Relaxed structures from a DFT study of the midpoint of the slip by 1/2[1-11] on (110) in a random bcc W0.667Ti0.333 alloy

They can include metastable forms and reference structures, such as a clean host or a free molecule. Learned potentials proposed many of the starting structures, and made any amorphous part.

The alloy (Ti24W48), relaxed in r2SCAN with the slip held at 50% of its length:
72
Lattice="7.3231 -5.1782 0 1.8308 10.3565 0 -1.3731 0 13.6207" pbc="T T T"
Ti 1.288 3.908 1.249
Ti 4.158 3.866 1.229
W 6.838 -3.872 1.263
W 3.19 -1.325 1.268
W 5.873 -1.315 1.27
Ti 2.296 1.316 1.284
W 5.083 1.265 1.263
W 7.738 1.309 1.267
W 6.917 3.904 1.291
W 5.997 6.446 1.251
Ti 3.219 6.501 1.275
W 2.309 9.097 1.267
W 5 -2.578 3.511
W 1.403 -0.033 3.536
W 4.099 0.01 3.527
Ti 6.831 0.041 3.506
W 3.243 2.575 3.506
W 5.94 2.603 3.534
Ti 5.078 5.18 3.499
W 7.807 5.205 3.543
W 4.111 7.748 3.536
W 1.372 7.761 3.508
Ti 0.468 2.596 3.55
Ti 2.304 5.12 3.562
W 6.886 -3.908 5.727
Ti 3.193 -1.283 5.742
W 5.024 1.279 5.746
W 6.887 3.841 5.741
W 1.369 3.897 5.746
Ti 5.975 -1.341 5.779
W 2.271 1.334 5.762
W 7.794 1.261 5.754
Ti 4.09 3.91 5.765
W 3.209 6.535 5.762
Ti 5.993 6.458 5.791
W 2.269 9.08 5.752
W 4.976 -2.554 8.019
W 1.385 -0.039 7.982
W 4.133 -0.003 8
W 6.859 0.047 7.983
Ti 0.414 2.596 7.981
W 3.21 2.551 8.024
W 5.925 2.588 7.964
Ti 2.295 5.136 7.976
W 5.036 5.157 8.026
Ti 7.773 5.241 7.961
W 4.124 7.741 7.993
Ti 1.364 7.783 7.991
W 3.169 -1.272 10.248
Ti 5.965 -1.277 10.2
W 2.277 1.287 10.209
W 5.013 1.314 10.246
W 4.129 3.889 10.222
Ti 6.848 3.889 10.212
Ti 0.445 6.445 10.234
W 3.215 6.482 10.223
W 5.97 6.497 10.217
W 2.287 9.067 10.24
W -0.452 1.262 10.265
Ti 1.428 3.849 10.271
W 5.039 -2.568 12.496
Ti 1.403 -0.003 12.502
W 4.127 0.001 12.456
Ti 6.882 -0.022 12.512
W 0.429 2.554 12.502
W 3.136 2.566 12.469
Ti 5.97 2.604 12.515
W 2.32 5.204 12.482
W 4.969 5.17 12.468
Ti 7.721 5.163 12.487
W 1.469 7.81 12.51
W 4.15 7.763 12.475

The alloy (Ti24W48, net moment 1 μB), relaxed in r2SCAN with the slip held at 50% of its length:
72
Lattice="7.3231 -5.1782 0 1.8308 10.3565 0 0.4577 -1.2946 13.6228" pbc="T T T"
W 5.492 -3.905 1.072
W 4.546 -1.346 1.088
W 7.286 -1.305 1.132
W 1.824 -1.213 1.106
W 6.434 1.225 1.118
W 0.919 1.308 1.1
Ti 3.68 1.281 1.114
Ti 5.541 3.819 1.075
Ti 2.709 3.949 1.06
W 8.264 3.882 1.13
W 1.806 6.537 1.134
Ti 4.576 6.51 1.101
W 6.835 -3.877 3.47
W 3.237 -1.363 3.526
W 5.949 -1.307 3.52
W 5.074 1.248 3.488
Ti 2.29 1.269 3.537
Ti 6.911 3.91 3.485
Ti 1.342 3.954 3.495
W 3.179 6.482 3.512
W 5.936 6.487 3.513
W 2.317 9.079 3.529
W 7.769 1.322 3.569
Ti 4.139 3.846 3.591
W 1.401 -0.026 5.727
W 3.213 2.595 5.742
Ti 5.023 -2.577 5.768
Ti 7.81 -2.642 5.774
W 4.111 0.036 5.787
W 6.851 -0.014 5.756
Ti 5.932 2.633 5.79
W 8.712 2.552 5.758
W 2.294 5.137 5.776
W 5.029 5.244 5.775
Ti 7.81 5.154 5.798
W 4.099 7.791 5.777
W 6.812 -3.851 8.013
W 3.219 -1.334 7.986
W 5.969 -1.306 8.002
Ti 2.253 1.304 7.973
W 5.042 1.258 8.032
W 7.756 1.292 7.974
Ti 4.121 3.841 7.98
W 1.366 3.926 7.979
W 6.865 3.867 8.037
W 5.95 6.446 7.995
Ti 3.191 6.491 7.999
Ti 2.274 9.132 7.952
Ti 7.79 -2.58 10.218
W 4.131 -0.01 10.217
W 6.848 0.005 10.25
W 5.965 2.588 10.243
Ti 8.689 2.6 10.212
Ti 2.249 5.165 10.239
W 5.033 5.185 10.243
W 7.801 5.207 10.235
W 4.106 7.771 10.244
W 5.002 -2.576 10.268
W 1.401 -0.022 10.267
Ti 3.247 2.564 10.294
W 6.869 -3.866 12.479
Ti 3.218 -1.293 12.473
W 5.971 -1.291 12.482
W 2.274 1.253 12.49
W 5.002 1.29 12.47
Ti 7.782 1.32 12.502
Ti 1.419 3.835 12.52
W 4.136 3.906 12.478
W 6.829 3.914 12.465
W 3.228 6.475 12.485
W 5.957 6.477 12.462
Ti 2.252 9.045 12.475

The alloy (Ti24W48), relaxed in r2SCAN with the slip held at 50% of its length:
72
Lattice="7.3231 -5.1782 0 1.8308 10.3565 0 -0.4577 1.2946 13.6204" pbc="T T T"
W 4.561 -1.327 1.084
W 7.299 -1.308 1.13
W 6.437 1.244 1.114
W 0.935 1.302 1.093
Ti 3.698 1.309 1.123
Ti 5.52 3.824 1.079
W 8.244 3.903 1.131
Ti 2.698 3.956 1.053
W 1.803 6.528 1.106
Ti 4.554 6.472 1.095
W 7.33 6.462 1.075
W 3.658 9.092 1.098
W 6.4 -2.573 3.348
W 5.475 0.01 3.347
Ti 1.877 2.527 3.338
W 7.317 2.629 3.344
W 2.736 7.782 3.33
W 1.84 10.4 3.343
W 2.749 -0.06 3.362
W 4.628 2.51 3.417
Ti 3.654 5.117 3.396
Ti 0.913 5.232 3.358
Ti 6.434 5.203 3.368
W 5.465 7.807 3.372
Ti 4.099 0.049 5.741
W 0.47 2.542 5.685
W 2.312 5.201 5.712
W 4.125 7.845 5.75
Ti 5.059 -2.661 5.8
W 1.36 0.022 5.765
Ti 6.881 -0.027 5.775
W 5.918 2.59 5.773
W 3.169 2.661 5.801
W 7.82 5.082 5.753
Ti 5.05 5.216 5.791
W 1.375 7.72 5.76
Ti 6.858 -3.813 7.987
W 3.209 -1.316 8.001
W 5.901 -1.262 8.01
W 2.292 1.258 8.001
W 5.041 1.281 8.016
W 7.778 1.326 7.978
Ti 1.325 3.891 7.998
W 4.115 3.86 8.033
W 6.85 3.875 7.986
Ti 3.204 6.436 8
W 5.956 6.452 8.038
Ti 2.289 9.079 8.028
W 5.058 -2.562 10.239
W 1.361 0.007 10.245
Ti 6.869 0.015 10.217
W 3.209 2.58 10.223
W 5.929 2.596 10.243
W 5.054 5.177 10.237
Ti 7.781 5.185 10.209
Ti 1.34 7.747 10.23
W 4.119 7.776 10.242
W 4.087 0.01 10.266
W 0.476 2.573 10.272
Ti 2.33 5.149 10.288
Ti 6.831 -3.904 12.507
W 3.218 -1.292 12.472
W 5.952 -1.274 12.503
Ti 2.304 1.289 12.484
W 5.05 1.307 12.493
Ti 7.827 1.258 12.545
W 1.354 3.833 12.499
W 4.083 3.876 12.459
Ti 6.855 3.919 12.516
W 3.232 6.486 12.47
W 5.915 6.509 12.473
W 2.317 9.059 12.508

The alloy (Ti24W48), relaxed in r2SCAN with the slip held at 50% of its length:
72
Lattice="7.3231 -5.1782 0 1.8308 10.3565 0 1.3731 0 13.6212" pbc="T T T"
Ti 2.689 3.958 1.045
W 4.56 -1.314 1.107
W 7.295 -1.319 1.131
W 6.435 1.246 1.129
W 0.924 1.298 1.1
Ti 3.686 1.318 1.141
Ti 5.503 3.815 1.085
W 8.243 3.889 1.147
W 1.816 6.526 1.115
Ti 4.579 6.488 1.116
W 7.349 6.457 1.081
W 3.657 9.095 1.113
W 6.384 -2.587 3.338
Ti 8.208 0.002 3.322
W 7.297 2.606 3.35
Ti 6.441 5.209 3.332
W 2.742 7.758 3.327
W 2.765 -0.033 3.367
W 5.47 0.014 3.353
Ti 1.869 2.576 3.35
W 4.625 2.589 3.363
Ti 3.672 5.126 3.404
W 9.171 5.201 3.353
W 5.488 7.767 3.365
Ti 4.531 -1.308 5.609
Ti 7.362 -1.335 5.576
W 0.953 1.304 5.616
W 3.646 1.326 5.602
W 6.4 1.261 5.623
W 2.747 3.899 5.621
Ti 5.476 3.903 5.602
W 8.281 3.853 5.585
W 1.852 6.458 5.565
W 4.558 6.521 5.62
Ti 7.361 6.459 5.637
W 3.625 9.076 5.589
W 5.067 -2.617 8.016
W 7.71 -2.574 7.98
W 4.162 -0.002 7.979
W 6.856 -0.031 8.024
Ti 1.394 0.053 7.983
Ti 3.158 2.601 8.015
W 5.983 2.569 7.998
W 8.645 2.573 7.991
W 2.23 5.202 7.955
Ti 5.02 5.163 7.994
W 7.782 5.152 8.026
Ti 4.133 7.799 7.994
Ti 8.699 -1.276 10.238
W 5.044 1.278 10.231
Ti 9.605 3.908 10.22
Ti 3.177 6.478 10.245
W 6.887 -3.862 10.261
W 3.192 -1.3 10.255
W 5.921 -1.293 10.284
W 2.308 1.278 10.267
W 7.759 1.301 10.259
Ti 4.164 3.861 10.284
W 6.88 3.876 10.258
W 5.948 6.47 10.258
W 5.047 -2.588 12.482
W 7.78 -2.564 12.504
Ti 1.34 -0.023 12.499
Ti 4.133 -0.004 12.479
W 6.879 0.014 12.496
W 3.179 2.541 12.489
W 5.91 2.579 12.459
Ti 8.688 2.62 12.512
W 5.069 5.191 12.471
W 7.749 5.208 12.476
W 4.151 7.768 12.512
Ti 2.335 5.144 12.55

The alloy (Ti24W48), relaxed in r2SCAN with the slip held at 50% of its length:
72
Lattice="7.3231 -5.1782 0 1.8308 10.3565 0 -1.3731 0 13.6163" pbc="T T T"
Ti 2.69 3.955 1.049
W 5.521 -3.902 1.08
W 1.825 -1.266 1.119
W 4.56 -1.309 1.111
W 7.296 -1.316 1.132
W 6.436 1.247 1.135
W 0.92 1.299 1.102
Ti 3.68 1.324 1.139
Ti 5.505 3.812 1.084
W 1.816 6.528 1.115
Ti 4.578 6.482 1.118
W 8.247 3.889 1.152
W 6.384 -2.581 3.337
Ti 6.435 5.201 3.335
W 2.743 7.754 3.341
W 3.66 -2.599 3.367
W 0.021 0.033 3.368
W 2.764 -0.042 3.383
W 5.477 0.012 3.359
Ti 1.848 2.582 3.39
W 4.613 2.574 3.372
W 7.307 2.61 3.37
Ti 3.675 5.117 3.435
Ti 0.897 5.213 3.353
Ti 5.536 -3.897 5.62
W 1.808 -1.278 5.591
Ti 4.569 -1.295 5.576
Ti 7.357 -1.344 5.603
W 0.934 1.278 5.591
W 3.642 1.325 5.596
W 6.412 1.275 5.586
W 2.729 3.907 5.603
Ti 5.452 3.907 5.602
W 8.269 3.851 5.573
W 1.847 6.452 5.599
W 4.576 6.523 5.598
W 3.699 -2.618 7.828
Ti -0.026 0.045 7.813
W 2.798 -0.042 7.83
W 5.52 -0.009 7.826
Ti 1.807 2.596 7.815
W 7.273 2.624 7.8
Ti 3.651 5.131 7.831
W 6.346 -2.564 7.901
W 4.606 2.547 7.875
W 0.887 5.226 7.876
W 6.372 5.169 7.859
Ti 2.732 7.784 7.861
W -0.444 1.301 10.246
W 2.293 1.269 10.206
W 4.968 1.279 10.243
Ti 1.447 3.886 10.238
Ti 6.878 3.903 10.204
W 3.232 6.449 10.234
Ti 0.451 6.495 10.228
W 2.313 9.072 10.234
W 3.13 -1.309 10.269
Ti 5.906 -1.274 10.263
W 4.158 3.862 10.271
W 5.961 6.499 10.251
W 5.031 -2.562 12.509
Ti 1.38 -0.011 12.503
W 4.122 0.023 12.512
Ti 6.908 -0.024 12.55
W 0.445 2.546 12.49
W 3.16 2.58 12.472
Ti 5.942 2.634 12.522
Ti 7.751 5.144 12.502
W 2.324 5.177 12.474
W 5.006 5.209 12.488
W 1.413 7.753 12.518
W 4.132 7.773 12.492

The alloy (Ti24W48), relaxed in r2SCAN with the slip held at 50% of its length:
72
Lattice="7.3231 -5.1782 0 1.8308 10.3565 0 0.4577 -1.2946 13.6146" pbc="T T T"
W 5.511 -3.903 1.106
W 1.828 -1.253 1.133
W 4.564 -1.319 1.119
W 7.307 -1.31 1.139
W 6.442 1.244 1.135
W 0.917 1.295 1.115
Ti 3.679 1.309 1.139
Ti 5.502 3.803 1.09
W 8.236 3.892 1.148
Ti 2.69 3.962 1.091
W 1.818 6.529 1.118
Ti 4.582 6.492 1.138
W 6.383 -2.588 3.341
Ti 8.218 0.028 3.346
Ti 6.43 5.199 3.339
W 2.741 7.763 3.337
W 7.341 -5.147 3.373
W 3.66 -2.596 3.378
W 2.772 -0.042 3.378
W 5.478 0.009 3.357
Ti 1.854 2.58 3.391
W 4.616 2.574 3.362
W 7.306 2.611 3.369
Ti 3.673 5.125 3.433
Ti 7.356 -1.35 5.629
W 1.811 -1.271 5.604
Ti 4.572 -1.288 5.596
W 0.937 1.269 5.583
W 3.65 1.331 5.601
W 6.405 1.278 5.59
W 8.259 3.842 5.588
W 2.739 3.9 5.603
Ti 5.462 3.913 5.625
W 1.838 6.444 5.603
W 4.571 6.542 5.613
Ti 5.531 -3.907 5.653
Ti 7.31 -5.12 7.804
W 3.655 -2.618 7.829
W 2.762 -0.047 7.813
W 5.514 -0.012 7.83
W 8.23 0.054 7.836
Ti 1.81 2.599 7.814
W 7.303 2.602 7.809
Ti 3.649 5.127 7.823
Ti 2.724 7.772 7.836
W 6.363 -2.546 7.871
W 4.588 2.549 7.855
W 6.401 5.17 7.874
W 3.647 1.229 10.034
W 5.501 3.898 10.045
W 5.508 -3.81 10.067
W 1.813 -1.314 10.097
W 4.568 -1.292 10.111
Ti 7.341 -1.268 10.081
W 0.942 1.237 10.111
W 6.377 1.336 10.099
Ti 2.815 3.821 10.141
Ti 8.212 3.933 10.084
Ti 1.811 6.449 10.094
W 4.574 6.501 10.105
W 4.987 1.28 12.445
W 6.88 -3.833 12.513
Ti 3.195 -1.303 12.491
W 5.938 -1.278 12.478
W 2.269 1.272 12.495
Ti 7.778 1.336 12.506
Ti 1.409 3.849 12.542
W 4.157 3.87 12.476
W 6.834 3.938 12.479
W 3.245 6.437 12.509
W 5.987 6.457 12.483
Ti 2.258 9.04 12.48

The alloy (Ti24W48), relaxed in r2SCAN with the slip held at 50% of its length:
72
Lattice="7.322 -5.1775 0 1.8305 10.3549 0 -1.3729 0 13.63" pbc="T T T"
W 3.12 -1.289 1.243
W 2.309 1.296 1.224
W 6.857 3.888 1.228
W 6.954 -3.868 1.274
Ti 5.904 -1.284 1.253
W 4.992 1.313 1.278
Ti 7.735 1.287 1.262
Ti 1.427 3.91 1.253
W 4.177 3.897 1.303
W 3.185 6.421 1.258
Ti 5.947 6.476 1.265
W 2.255 9.011 1.294
Ti 1.381 0.031 3.466
W 4.118 0.019 3.517
W 6.862 -0.04 3.542
W 0.477 2.594 3.468
W 3.175 2.594 3.514
W 5.976 2.59 3.516
Ti 7.754 5.138 3.527
W 2.3 5.207 3.52
W 5.019 5.167 3.546
W 1.343 7.749 3.506
Ti 4.1 7.764 3.525
Ti 5.074 -2.577 3.562
W 4.141 3.863 5.744
W 5.901 6.461 5.74
Ti 2.303 9.043 5.735
Ti 6.824 -3.81 5.756
W 3.249 -1.321 5.763
W 5.939 -1.255 5.758
Ti 2.305 1.225 5.751
W 5.034 1.293 5.753
W 7.765 1.323 5.757
Ti 1.363 3.874 5.77
W 6.866 3.884 5.783
W 3.174 6.434 5.783
Ti 5.077 -2.609 8
W 1.363 0.026 8.006
W 4.12 0.025 7.983
W 6.876 -0.016 7.99
W 0.478 2.587 8.014
Ti 3.151 2.618 7.989
Ti 5.929 2.585 8.007
W 7.789 5.135 7.963
W 2.307 5.193 8.016
W 5.051 5.212 8.008
Ti 1.372 7.764 8.018
W 4.121 7.792 7.997
W 3.255 -1.315 10.209
W 5.93 -1.253 10.247
Ti -0.501 1.3 10.213
W 2.316 1.276 10.247
W 5.039 1.307 10.236
W 1.348 3.858 10.209
Ti 4.106 3.882 10.231
Ti 6.893 3.9 10.235
W 0.457 6.471 10.243
W 3.19 6.466 10.229
W 5.911 6.457 10.247
Ti 2.363 9.047 10.238
Ti 5.071 -2.602 12.464
W 1.422 -0.002 12.451
Ti 4.128 0.025 12.485
W 6.899 0.023 12.468
W 0.495 2.569 12.49
W 3.183 2.609 12.509
W 5.866 2.594 12.48
W 2.282 5.153 12.482
W 5.012 5.195 12.472
Ti 1.36 7.741 12.511
W 4.124 7.791 12.47
Ti 7.794 5.162 12.558

The alloy (Ti24W48, net moment 0.8 μB), relaxed in r2SCAN with the slip held at 50% of its length:
72
Lattice="7.322 -5.1775 0 1.8305 10.3549 0 0.4576 -1.2944 13.6243" pbc="T T T"
W 3.705 1.233 1.05
Ti 5.514 -3.895 1.096
W 1.781 -1.312 1.095
W 4.571 -1.301 1.122
Ti 7.31 -1.262 1.113
W 0.994 1.278 1.128
W 6.379 1.348 1.126
Ti 2.754 3.849 1.128
W 5.5 3.91 1.105
W 8.222 3.893 1.121
Ti 1.768 6.496 1.098
W 4.534 6.466 1.103
Ti 3.176 -1.231 3.431
Ti 6.9 -3.875 3.537
W 5.922 -1.238 3.51
W 5.004 1.305 3.518
W 7.779 1.287 3.518
W 2.313 1.398 3.479
W 6.879 3.822 3.528
W 1.367 3.882 3.547
W 4.145 3.905 3.519
W 3.205 6.397 3.475
Ti 5.932 6.436 3.511
Ti 2.28 8.971 3.533
Ti 4.111 -0.075 5.749
W 7.739 5.165 5.743
Ti 4.156 7.758 5.741
W 5.074 -2.626 5.769
W 7.755 -2.544 5.76
W 6.857 0.002 5.772
Ti 1.323 0.075 5.772
Ti 3.186 2.592 5.798
W 5.968 2.563 5.76
W 8.717 2.579 5.795
W 5.02 5.136 5.79
W 2.281 5.212 5.774
Ti 6.901 -3.907 7.996
W 3.189 -1.265 8.011
W 5.939 -1.269 7.979
W 2.3 1.301 8.013
Ti 4.983 1.332 7.977
Ti 7.763 1.287 7.999
W 1.38 3.866 7.989
W 4.141 3.9 8.02
W 6.884 3.912 8.01
Ti 3.214 6.467 8.014
W 5.955 6.493 7.999
W 2.305 9.015 7.962
W 5.071 -2.616 10.224
W 7.752 -2.536 10.249
Ti 1.342 0.028 10.232
W 6.867 0.008 10.237
W 3.18 2.564 10.225
W 2.284 5.161 10.243
W 4.139 -0.012 10.256
Ti 5.941 2.59 10.253
Ti 8.731 2.581 10.25
W 7.746 5.149 10.256
W 5.021 5.174 10.255
Ti 4.199 7.772 10.254
Ti 6.891 -3.876 12.443
W 3.22 -1.301 12.471
Ti 5.959 -1.284 12.467
W 2.291 1.29 12.497
W 5.009 1.326 12.483
W 7.749 1.292 12.48
W 1.396 3.881 12.463
W 4.131 3.86 12.47
W 6.88 3.898 12.468
Ti 3.178 6.447 12.47
W 5.953 6.481 12.485
Ti 2.3 9.067 12.539

The alloy (Ti24W48, net moment 1.3 μB), relaxed in r2SCAN with the slip held at 50% of its length:
72
Lattice="7.322 -5.1775 0 1.8305 10.3549 0 -0.4576 1.2944 13.62" pbc="T T T"
W 4.535 -1.274 1.129
Ti 7.281 -1.254 1.101
W 0.963 1.312 1.133
W 3.676 1.286 1.065
W 6.387 1.317 1.112
Ti 2.747 3.877 1.091
W 5.516 3.894 1.101
W 8.255 3.85 1.091
Ti 7.336 6.444 1.112
Ti 1.796 6.458 1.096
W 4.56 6.452 1.07
W 3.642 9.053 1.12
W 5.487 0.05 3.332
W 4.558 2.596 3.335
W 7.348 2.575 3.316
W 1.841 2.652 3.338
W 3.672 5.207 3.344
Ti 5.487 7.733 3.326
Ti 1.79 10.31 3.342
Ti 6.401 -2.568 3.405
Ti 2.762 0.05 3.371
W 6.395 5.113 3.38
W 0.919 5.158 3.389
W 2.749 7.718 3.367
W 5.002 -2.599 5.744
W 6.863 0.07 5.734
Ti 3.208 2.463 5.733
W 5.936 2.597 5.747
W 5.034 5.156 5.746
W 4.176 -0.088 5.776
Ti 1.4 -0.02 5.755
Ti 0.446 2.651 5.78
Ti 2.281 5.204 5.791
W 7.772 5.206 5.774
W 4.08 7.71 5.767
W 1.345 7.844 5.765
W 6.879 -3.92 7.97
W 3.213 -1.28 8.002
Ti 5.988 -1.316 8.011
W 2.281 1.319 8.009
W 5.037 1.319 8.002
W 7.79 1.286 8.015
W 1.375 3.898 8.012
Ti 4.07 3.899 7.988
Ti 6.837 3.884 8.025
W 3.221 6.485 8.033
W 5.966 6.498 8.022
Ti 2.299 9.061 8.012
W 4.997 -2.62 10.249
Ti 1.457 0.012 10.232
W 4.154 -0.026 10.228
Ti 0.426 2.619 10.232
W 5.943 2.591 10.242
W 2.27 5.152 10.222
Ti 7.82 5.173 10.249
W 1.368 7.749 10.239
W 6.837 0.054 10.256
W 3.219 2.579 10.269
Ti 5.035 5.175 10.25
W 4.105 7.761 10.25
Ti 5.969 -1.298 12.436
W 3.213 -1.279 12.493
W 2.293 1.294 12.482
Ti 5.032 1.305 12.502
W 7.804 1.292 12.461
W 1.357 3.876 12.506
W 4.09 3.911 12.508
W 6.847 3.879 12.501
W 3.223 6.457 12.479
W 5.966 6.48 12.459
Ti 2.289 9.048 12.464
Ti 6.878 -3.884 12.565

The alloy (Ti24W48), relaxed in r2SCAN with the slip held at 50% of its length:
72
Lattice="7.322 -5.1775 0 1.8305 10.3549 0 1.3729 0 13.6188" pbc="T T T"
W 4.545 -1.277 1.13
Ti 7.302 -1.246 1.101
W 0.97 1.321 1.141
W 3.687 1.278 1.075
W 6.394 1.311 1.123
Ti 2.752 3.878 1.126
W 5.513 3.889 1.121
W 8.229 3.863 1.099
W 4.556 6.447 1.081
Ti 7.321 6.449 1.118
Ti 1.792 6.458 1.128
W 3.632 9.041 1.124
Ti 2.764 0.019 3.324
W 5.502 0.002 3.339
W 1.841 2.596 3.336
W 4.551 2.583 3.337
W 7.348 2.594 3.314
W 3.666 5.207 3.345
Ti 9.112 5.165 3.332
Ti 5.469 7.746 3.32
W 2.733 7.763 3.34
Ti 6.442 -2.566 3.393
W 8.242 -0.033 3.378
W 6.384 5.162 3.368
W 4.633 -1.308 5.6
W 7.271 -1.278 5.649
Ti 0.871 1.335 5.583
Ti 3.737 1.289 5.625
W 6.466 1.312 5.587
W 5.523 3.843 5.573
Ti 2.746 3.879 5.594
W 8.205 3.901 5.625
W 4.543 6.422 5.626
W 1.82 6.493 5.6
W 7.235 6.464 5.596
Ti 3.645 9.018 5.577
W 1.373 -0.027 7.938
W 5.063 -2.564 8.027
Ti 7.825 -2.619 8.037
W 4.123 0.026 8.018
W 6.887 0.025 7.994
W 3.209 2.59 7.998
Ti 5.859 2.595 7.995
Ti 8.643 2.584 8.013
W 2.305 5.189 7.998
W 5.04 5.178 7.997
W 7.796 5.202 8.007
Ti 4.153 7.777 8.001
W 5.989 -1.31 10.241
W 7.781 1.307 10.248
W 4.101 3.859 10.246
Ti 9.633 3.871 10.243
W 3.21 6.466 10.233
W 6.831 -3.913 10.268
Ti 3.283 -1.29 10.255
W 8.685 -1.257 10.258
Ti 2.25 1.316 10.251
W 5.052 1.294 10.286
Ti 6.845 3.87 10.263
W 5.935 6.471 10.263
Ti 7.797 -2.592 12.434
W 5.043 -2.572 12.494
W 4.125 0.002 12.486
Ti 6.875 0.01 12.494
W 3.189 2.582 12.509
W 5.923 2.608 12.515
W 8.674 2.585 12.503
W 2.32 5.18 12.457
W 5.053 5.162 12.48
W 7.792 5.185 12.458
Ti 4.112 7.75 12.467
Ti 1.378 0.002 12.552

The alloy (Ti24W48), relaxed in r2SCAN with the slip held at 50% of its length:
72
Lattice="7.322 -5.1775 0 1.8305 10.3549 0 -1.3729 0 13.6216" pbc="T T T"
Ti 5.499 -3.914 1.121
W 1.803 -1.316 1.126
W 4.546 -1.281 1.131
Ti 7.3 -1.24 1.101
W 0.969 1.319 1.128
W 3.688 1.275 1.07
W 6.393 1.317 1.13
Ti 2.75 3.88 1.114
W 5.511 3.891 1.119
W 8.227 3.864 1.095
W 4.558 6.448 1.086
Ti 1.787 6.462 1.123
Ti -0.032 -0.04 3.347
Ti 2.759 0.027 3.314
W 1.846 2.603 3.323
W 4.543 2.589 3.343
W 7.34 2.601 3.339
W 2.735 7.754 3.345
Ti 3.648 -2.602 3.351
Ti 6.449 -2.585 3.411
W 5.493 0.015 3.359
W 0.917 5.148 3.401
W 3.672 5.218 3.357
W 6.378 5.155 3.379
W 5.452 -3.901 5.57
Ti 1.849 -1.332 5.571
W 4.623 -1.316 5.596
W 7.314 -1.261 5.599
Ti 3.672 1.258 5.598
W 6.401 1.297 5.595
Ti 0.881 1.363 5.568
Ti 2.737 3.874 5.598
W 5.508 3.853 5.578
W 8.225 3.88 5.625
W 4.557 6.437 5.623
W 1.817 6.508 5.597
Ti 6.448 -2.591 7.821
W 3.686 -2.549 7.821
W -0.015 -0.025 7.838
W 5.503 0.035 7.833
Ti 4.516 2.612 7.846
Ti 7.292 2.574 7.843
W 0.947 5.154 7.817
W 2.725 0.002 7.864
W 1.844 2.561 7.871
W 3.673 5.206 7.88
W 6.395 5.206 7.853
Ti 2.786 7.771 7.861
W 5.923 -1.27 10.231
Ti -0.479 1.312 10.239
W 5.074 1.328 10.237
W 1.315 3.837 10.245
Ti 6.882 3.873 10.242
W 0.468 6.445 10.211
W 5.866 6.445 10.232
Ti 2.399 9.081 10.231
W 3.275 -1.289 10.256
W 2.343 1.295 10.286
Ti 4.066 3.874 10.258
W 3.173 6.468 10.27
Ti 5.053 -2.584 12.469
W 1.38 -0.014 12.502
Ti 4.147 0.003 12.531
W 6.889 0.003 12.484
W 0.44 2.577 12.514
W 3.179 2.612 12.519
W 5.934 2.592 12.511
W 2.29 5.172 12.497
W 5.037 5.19 12.467
Ti 7.772 5.174 12.55
Ti 1.383 7.753 12.475
W 4.132 7.779 12.518

The alloy (Ti24W48, net moment 1 μB), relaxed in r2SCAN with the slip held at 50% of its length:
72
Lattice="7.322 -5.1775 0 1.8305 10.3549 0 0.4576 -1.2944 13.617" pbc="T T T"
Ti 5.506 -3.91 1.116
W 1.801 -1.322 1.127
W 4.543 -1.263 1.126
Ti 7.29 -1.255 1.1
W 0.959 1.309 1.125
W 3.678 1.283 1.099
W 6.388 1.317 1.148
Ti 2.753 3.879 1.147
W 5.513 3.889 1.142
W 8.235 3.865 1.096
W 4.566 6.446 1.104
Ti 1.799 6.466 1.149
Ti 7.291 -5.215 3.329
Ti 3.652 -2.602 3.347
Ti 2.754 0.031 3.29
W 1.837 2.601 3.327
W 7.34 2.599 3.343
W 2.737 7.755 3.345
Ti 6.443 -2.579 3.409
W 5.493 0.015 3.358
W 8.24 -0.035 3.407
W 4.541 2.588 3.356
W 3.677 5.218 3.361
W 6.387 5.152 3.382
W 5.443 -3.902 5.585
Ti 1.851 -1.313 5.58
W 4.618 -1.323 5.61
W 7.311 -1.25 5.614
Ti 3.666 1.227 5.609
W 6.402 1.294 5.607
Ti 0.873 1.367 5.603
Ti 2.741 3.874 5.626
W 5.513 3.86 5.59
W 8.247 3.883 5.63
W 4.55 6.436 5.627
W 1.819 6.507 5.602
W 7.322 -5.219 7.808
W 3.662 -2.559 7.84
Ti 6.43 -2.61 7.83
W 5.492 0.029 7.817
W 8.254 -0.019 7.811
Ti 4.544 2.623 7.833
Ti 7.316 2.588 7.841
W 6.41 5.199 7.837
W 2.731 0.027 7.863
W 1.84 2.582 7.856
W 3.681 5.191 7.852
Ti 2.764 7.769 7.856
W 5.448 -3.863 10.109
Ti 1.885 -1.296 10.125
W 4.626 -1.313 10.074
W 7.315 -1.253 10.096
W 6.425 1.248 10.098
Ti 0.886 1.328 10.052
W 3.687 1.279 10.119
W 2.737 3.858 10.066
Ti 5.468 3.896 10.103
Ti 8.238 3.882 10.089
W 1.844 6.44 10.103
W 4.561 6.481 10.067
Ti 6.876 -3.866 12.451
W 3.218 -1.303 12.466
Ti 5.968 -1.236 12.52
W 2.283 1.273 12.483
W 7.77 1.31 12.507
W 5.019 1.352 12.531
W 4.124 3.847 12.509
W 1.389 3.869 12.461
W 6.857 3.912 12.458
Ti 3.217 6.416 12.484
W 5.96 6.466 12.496
Ti 2.278 9.043 12.528
